Crystal record: CaFePN (P4/nmm)

The starting structure is a guess, made by putting other elements into another crystal's structure, and relaxing or resizing it with learned potentials.

PBEsol: plane-wave DFT (our DFT code), gave the structure
HSE06: hybrid DFT (our DFT code), at the PBEsol geometry
r2SCAN+SOC: meta-GGA DFT (VASP), at the PBEsol geometry
MACE-MPA-0: machine-learned potential, relaxed for itself

Computing times, on virtual CPUs of a shared AMD EPYC server
Method | k-points | One run
PBEsol (our DFT code) | 10×10×5 | 40 s on 1 CPU
r2SCAN+SOC (VASP) | 10×10×5 | not given
r2SCAN (our DFT code) | 10×10×5 | 31 s on 1 CPU
v2-sregTM (VASP) | 10×10×5 | not given
HSE06 (our DFT code) | 10×10×5 | 53 s on 6 CPUs
MACE-MPA-0 | n/a | under 1 s on 1 CPU
PBEsol+DMFT (w2dynamics) | 10×10×4 | not given
One run is the wall time to compute the 8-atom cell from scratch, at fixed geometry with those k-points, plus any analysis of its bands, orbitals and charges, which differs between methods. DMFT's k-points and times are for primitive cells, which can have fewer atoms, and one run covers its bands and all the iterations of its loop.

The properties listed below are for a state with no moment on Fe. The formation energy's elemental references include orthorhombic P. HSE06 tends to make a metal's bands too wide and its moments too large, so a GGA is often nearer to measurement. The density of states is a broadened average over interpolated bands, and can be 20% or more from the value at the Fermi level itself.

The crystal is tetragonal (P4/nmm). Its primitive cell in POSCAR format:
CaFePN
1.0
3.6328 0 0
0 3.6328 0
0 0 7.9633
N P Ca Fe
2 2 2 2
Direct
0.5 0 0.645
0 0.5 0.355
0.5 0 0.8519
0 0.5 0.1481
0.5 0 0.3503
0 0.5 0.6497
0 0 0
0.5 0.5 0

Property | Method and value
Formation energy (eV/atom) | PBEsol gives −1.105, MACE-MPA-0 gives −0.972
Volume per atom (Å³) | PBEsol gives 13.14, MACE-MPA-0 gives 13.15
Bulk modulus (GPa) | PBEsol gives 145, MACE-MPA-0 gives 151
Density of states at E_F (states/eV per atom) | PBEsol gives 0.34, HSE06 gives 0.16, r2SCAN+SOC gives 0.27
Shear modulus (GPa) | PBEsol gives 83, MACE-MPA-0 gives 81
Debye temperature from elasticity (K) | PBEsol gives 606, MACE-MPA-0 gives 600

It has no band gap in PBEsol, and the states at the Fermi level are mainly Fe d. It has none in HSE06 either. Dynamical mean-field theory (PBEsol+DMFT in w2dynamics; U = 7.2 eV and J = 0.82 eV on Fe d; a static U of 6 eV on N p and 2 eV on P p) describes the paramagnet at 600 K. Such results depend on U and J, and some true Mott insulators stay metals. The paramagnet is a Fermi liquid. It has a mass enhancement of 1.3 and no large unscreened d moment.

At 0 K, PBEsol finds no imaginary vibration at the zone centre.